Relaxed surfaces of RhPtNi2O8 (P2/m)

Miller indices refer to the conventional cell with roughly a = 4.5 Å, b = 6.1 Å, c = 4.4 Å, beta = 91.6°. A slab's termination, or an adsorbate's site, needn't be the most stable one. Unless it was free, the lattice is the bulk crystal's, which may come from another functional.

A (10-1) slab (8 Ni, 32 O, 4 Pt and 4 Rh atoms, net moment 2.6 μB), relaxed in r2SCAN:
48
Lattice="5.9886 0 0 0 6.1851 0 0 0 26.1797" pbc="T T F"
O 1.486 3.27 7.124
O 4.503 3.27 7.124
O 2.994 1.247 8.123
O 0 1.255 8.123
Rh 0 3.191 8.366
Pt 2.994 3.189 8.372
O 0 5.139 8.379
O 2.994 5.144 8.385
Ni 1.488 0.114 8.458
Ni 4.501 0.114 8.458
O 1.486 3.072 9.644
O 4.502 3.072 9.644
O 1.49 0.404 10.332
O 4.499 0.404 10.332
O 0 4.517 11.294
O 2.994 4.489 11.256
Ni 1.493 3.333 11.496
Ni 4.495 3.333 11.496
Rh 0 0.24 11.585
Pt 2.994 0.239 11.583
O 0 2.172 11.728
O 2.994 2.191 11.771
O 1.486 0.063 12.843
O 4.503 0.063 12.843
O 1.486 3.641 13.337
O 4.503 3.641 13.337
O 2.994 1.512 14.409
O 0 1.531 14.451
Rh 0 3.464 14.594
Pt 2.994 3.464 14.596
Ni 1.493 0.37 14.684
Ni 4.495 0.37 14.684
O 0 5.372 14.885
O 2.994 5.399 14.923
O 1.49 3.299 15.847
O 4.499 3.299 15.847
O 1.486 0.631 16.536
O 4.502 0.631 16.536
Ni 1.488 3.589 17.721
Ni 4.501 3.589 17.721
Rh 0 0.513 17.814
Pt 2.994 0.514 17.808
O 0 4.749 17.801
O 2.994 4.744 17.795
O 0 2.448 18.056
O 2.994 2.457 18.057
O 1.486 0.433 19.056
O 4.503 0.433 19.056
